Relaxed structures from a DFT study of interstitial H in Si3N4 (P63/m)

They can include metastable forms and reference structures, such as a clean host or a free molecule. Learned potentials proposed many of the starting structures, and made any amorphous part.

A periodic cell (HN96Si72, net moment 1 μB), relaxed in HSE06:
169
Lattice="0 -13.173 0 11.4082 -6.5865 0 -3.8027 6.5865 11.6245" pbc="T T T"
N 8.626 -15.354 0.727
Si 5.406 -14.691 0.726
Si 10.031 -14.341 0.727
N 5.219 -12.966 0.725
N 1.379 -11.205 0.726
N 8.981 -11.233 0.727
Si -0.207 -10.505 0.726
Si 7.398 -10.498 0.726
H 10.529 -9.967 0.726
N 0.005 -8.789 0.726
N 4.83 -8.762 0.725
N 7.621 -8.785 0.725
Si 1.595 -8.111 0.726
Si 9.207 -8.086 0.726
Si 6.235 -7.743 0.725
N 1.41 -6.384 0.727
N 9.004 -6.368 0.726
N 5.18 -4.619 0.725
Si 3.596 -3.911 0.726
N 1.055 -2.173 0.726
N 3.819 -2.196 0.726
Si 2.445 -1.148 0.726
N 10.392 -17.587 2.18
Si 7.818 -15.847 2.183
N 6.237 -15.138 2.18
N 2.407 -13.375 2.18
N 10.001 -13.396 2.183
Si 5.187 -12.017 2.178
Si 2.217 -11.653 2.179
Si 9.816 -11.68 2.195
N 3.808 -10.975 2.178
N 6.592 -10.996 2.179
Si 4.02 -9.26 2.178
N 2.433 -8.558 2.179
N 10.04 -8.499 2.199
N 6.201 -6.793 2.178
Si 1.393 -5.44 2.184
Si 8.983 -5.426 2.183
Si 6.015 -5.067 2.179
N 0.003 -4.41 2.217
N 2.789 -4.415 2.178
N 7.603 -4.387 2.182
Si 0.197 -2.674 2.153
N 8.627 -15.353 3.637
Si 5.395 -14.692 3.631
Si 10.032 -14.338 3.64
N 5.217 -12.966 3.63
N 1.377 -11.205 3.631
N 8.978 -11.21 3.635
Si -0.208 -10.503 3.633
Si 7.396 -10.495 3.634
N 0.005 -8.788 3.635
N 4.825 -8.761 3.632
N 7.608 -8.78 3.635
Si 1.597 -8.113 3.634
Si 9.194 -8.088 3.647
Si 6.227 -7.74 3.632
N 1.419 -6.388 3.636
N 9.001 -6.368 3.641
N 5.178 -4.617 3.632
Si 3.593 -3.911 3.632
N 1.016 -2.18 3.621
N 3.804 -2.196 3.631
Si 2.417 -1.159 3.628
Si 5.185 -12.018 5.082
Si 2.213 -11.655 5.084
N 3.804 -10.978 5.082
N 6.587 -10.995 5.085
Si 4.017 -9.263 5.085
N 2.431 -8.561 5.087
N -1.406 -6.795 5.088
N 6.197 -6.79 5.085
Si 1.382 -5.433 5.086
Si 8.983 -5.425 5.092
Si -1.589 -5.069 5.09
Si 6.013 -5.065 5.086
N 0.001 -4.392 5.088
N 2.785 -4.411 5.085
N 7.602 -4.387 5.093
Si 0.213 -2.674 5.077
Si 7.816 -2.673 5.091
N -1.373 -1.967 5.089
N 6.232 -1.967 5.083
N 2.392 -0.208 5.082
N -1.018 2.176 5.087
N 8.625 -15.348 6.544
N 5.212 -12.965 6.535
N 1.375 -11.204 6.536
N 8.981 -11.205 6.54
Si -0.21 -10.498 6.539
Si 7.397 -10.498 6.538
N 0.002 -8.783 6.54
N 4.824 -8.761 6.537
N 7.608 -8.782 6.539
Si 1.593 -8.108 6.539
Si 9.2 -8.106 6.542
Si -1.38 -7.743 6.543
Si 6.228 -7.741 6.537
N 1.412 -6.382 6.539
N 9.015 -6.38 6.541
N 5.176 -4.617 6.538
Si 3.591 -3.91 6.537
N 1.021 -2.178 6.534
N 3.804 -2.195 6.536
Si 5.395 -1.518 6.534
Si 2.422 -1.155 6.535
Si 5.18 -12.011 7.984
N 3.8 -10.973 7.984
N 6.588 -10.997 7.99
Si 4.013 -9.259 7.989
N 2.429 -8.555 7.992
N -1.409 -6.795 7.995
N 6.2 -6.793 7.991
Si 1.383 -5.433 7.991
Si -1.589 -5.069 7.993
Si 6.016 -5.067 7.988
N 0.002 -4.393 7.992
N 2.784 -4.409 7.991
N 7.606 -4.391 7.992
Si 0.215 -2.678 7.988
Si 7.818 -2.673 8.001
N -1.371 -1.974 7.991
N 6.231 -1.966 7.986
N 2.393 -0.205 7.988
Si -2.421 1.155 7.993
Si 2.211 1.52 7.989
N -1.018 2.175 7.992
Si 7.397 -10.503 9.443
N 0.001 -8.782 9.446
N 4.825 -8.766 9.441
N 7.611 -8.787 9.443
Si 1.592 -8.106 9.445
Si 6.229 -7.751 9.439
Si -1.385 -7.746 9.449
N 1.414 -6.38 9.444
N -2.425 -4.619 9.445
N 5.175 -4.623 9.442
Si 3.593 -3.909 9.442
N 1.022 -2.176 9.442
N 3.805 -2.193 9.44
Si -2.205 -1.526 9.444
Si 5.39 -1.502 9.429
Si 2.423 -1.154 9.441
N -2.384 0.199 9.442
N 5.199 0.219 9.435
N 1.376 1.969 9.443
Si -0.21 2.675 9.445
N -2.787 4.407 9.456
Si 5.18 -12.013 10.894
N 3.801 -10.974 10.895
N 6.589 -11 10.896
Si 4.016 -9.261 10.896
N 2.434 -8.552 10.895
N -1.395 -6.789 10.897
N 6.198 -6.809 10.895
Si 1.385 -5.431 10.896
Si -1.586 -5.066 10.897
Si 6.013 -5.094 10.883
N 0.005 -4.389 10.897
N 2.789 -4.409 10.897
N 7.608 -4.41 10.861
Si 0.217 -2.674 10.897
Si 7.803 -2.674 10.924
N -1.37 -1.972 10.899
N 6.237 -1.912 10.877
N 2.398 -0.207 10.896
Si -2.41 1.147 10.894
Si 2.212 1.519 10.896
N -1.013 2.172 10.899

A periodic cell (HN96Si72, charge -1), relaxed in HSE06:
169
Lattice="0 -13.173 0 11.4082 -6.5865 0 -3.8027 6.5865 11.6245" pbc="T T T"
N 8.635 -15.339 0.722
Si 5.413 -14.692 0.726
Si 10.032 -14.298 0.713
N 5.222 -12.965 0.731
N 1.372 -11.213 0.724
N 8.965 -11.206 0.738
Si -0.209 -10.49 0.722
Si 7.384 -10.507 0.73
N -0.002 -8.77 0.725
N 4.793 -8.75 0.725
Si 1.583 -8.073 0.72
Si 9.146 -8.14 0.724
Si 6.196 -7.736 0.73
N 1.389 -6.352 0.714
N 9.012 -6.4 0.725
N 5.188 -4.609 0.727
Si 3.593 -3.911 0.723
N 3.833 -2.2 0.737
Si 2.453 -1.162 0.742
N 7.551 -8.788 0.76
N 1.1 -2.224 0.796
N 10.392 -17.584 2.175
Si 7.829 -15.846 2.174
N 6.245 -15.138 2.184
N 2.424 -13.369 2.192
N 9.995 -13.375 2.182
Si 5.178 -12.019 2.184
Si 2.212 -11.653 2.178
Si 9.809 -11.648 2.18
N 3.8 -10.97 2.181
N 6.579 -11.001 2.189
Si 4.001 -9.254 2.178
N 10.027 -8.568 2.171
N 2.42 -8.542 2.175
N 6.184 -6.785 2.182
Si 1.375 -5.426 2.175
Si 8.992 -5.44 2.171
Si 6.018 -5.058 2.178
N -0.008 -4.396 2.209
N 2.795 -4.426 2.182
N 7.615 -4.391 2.174
Si 0.22 -2.685 2.178
N 8.629 -15.35 3.63
Si 5.395 -14.696 3.633
Si 10.028 -14.325 3.628
N 5.211 -12.969 3.637
N 1.375 -11.201 3.631
N 8.972 -11.204 3.64
Si -0.212 -10.498 3.629
Si 7.39 -10.497 3.636
N -0.001 -8.782 3.633
N 4.818 -8.758 3.63
N 7.603 -8.78 3.639
Si 1.588 -8.102 3.631
Si 9.201 -8.112 3.626
Si 6.223 -7.739 3.631
N 1.406 -6.379 3.633
N 9.018 -6.384 3.629
N 5.183 -4.608 3.632
Si 3.592 -3.914 3.629
N 1.013 -2.17 3.645
N 3.802 -2.197 3.634
Si 2.42 -1.155 3.635
Si 5.184 -12.021 5.09
Si 2.212 -11.652 5.084
N 3.804 -10.978 5.085
N 6.583 -10.996 5.091
Si 4.014 -9.261 5.084
N 2.429 -8.556 5.083
N -1.408 -6.791 5.082
N 6.195 -6.79 5.084
Si 1.377 -5.431 5.084
Si 8.986 -5.433 5.082
Si -1.594 -5.066 5.088
Si 6.015 -5.063 5.085
N -0.003 -4.389 5.097
N 2.781 -4.411 5.082
N 7.607 -4.391 5.075
Si 0.209 -2.672 5.091
Si 7.818 -2.674 5.081
N -1.379 -1.971 5.087
N 6.231 -1.971 5.086
N 2.393 -0.204 5.089
N -1.016 2.171 5.083
N 8.621 -15.345 6.528
N 5.215 -12.971 6.543
N 1.382 -11.194 6.535
N 8.977 -11.203 6.542
Si -0.209 -10.501 6.538
Si 7.392 -10.497 6.543
N 0.001 -8.784 6.534
N 4.826 -8.763 6.534
N 7.603 -8.782 6.539
Si 1.593 -8.108 6.538
Si 9.192 -8.102 6.538
Si -1.381 -7.742 6.536
Si 6.225 -7.738 6.54
N 1.408 -6.382 6.535
N 9.012 -6.38 6.535
N 5.171 -4.616 6.532
Si 3.588 -3.911 6.536
N 1.013 -2.17 6.545
N 3.801 -2.194 6.533
Si 5.399 -1.526 6.546
Si 2.42 -1.153 6.542
Si 5.19 -12.027 8
N 3.812 -10.977 7.992
N 6.588 -10.997 7.997
Si 4.027 -9.259 7.993
N 2.443 -8.552 7.986
N -1.378 -6.783 7.98
N 6.191 -6.788 7.986
Si 1.375 -5.432 7.989
Si -1.592 -5.067 7.994
Si 6.007 -5.061 7.991
N -0.004 -4.384 7.994
N 2.776 -4.415 7.983
N 7.598 -4.397 7.962
Si 0.197 -2.667 7.995
Si 7.827 -2.686 7.994
N -1.385 -1.956 7.996
N 6.225 -1.982 8.001
N 2.382 -0.198 7.99
Si -2.427 1.161 7.993
Si 2.216 1.528 7.991
N -1.006 2.16 7.985
N 0.031 -8.787 9.431
N 4.832 -8.753 9.445
N 7.603 -8.77 9.446
Si 1.61 -8.105 9.444
Si -1.349 -7.748 9.429
N 1.419 -6.379 9.441
N -2.431 -4.627 9.449
N 5.163 -4.619 9.433
Si 3.582 -3.921 9.442
N 0.99 -2.163 9.448
N 3.748 -2.201 9.412
Si 5.344 -1.554 9.448
Si 2.393 -1.15 9.443
N 5.209 0.187 9.447
N 1.386 1.978 9.442
Si -0.21 2.675 9.445
N -2.702 4.361 9.376
Si 7.397 -10.49 9.45
Si 6.229 -7.711 9.456
Si -2.22 -1.487 9.45
N -2.413 0.235 9.454
Si 5.196 -12.035 10.898
N 3.815 -10.983 10.896
N 6.579 -10.982 10.898
Si 4.03 -9.265 10.896
N 2.448 -8.551 10.897
N -1.305 -6.804 10.898
N 6.212 -6.74 10.897
Si 1.371 -5.432 10.898
Si -1.591 -5.092 10.898
Si 6.065 -4.963 10.898
N -0.008 -4.387 10.899
N 2.772 -4.411 10.898
N 7.619 -4.253 10.898
Si 0.188 -2.67 10.898
Si 7.794 -2.266 10.898
N 6.028 -2.158 10.898
N -1.387 -1.955 10.897
H 7.772 -0.721 10.897
N 2.38 -0.203 10.898
Si -2.473 1.247 10.896
Si 2.216 1.525 10.897
N -0.992 2.165 10.896
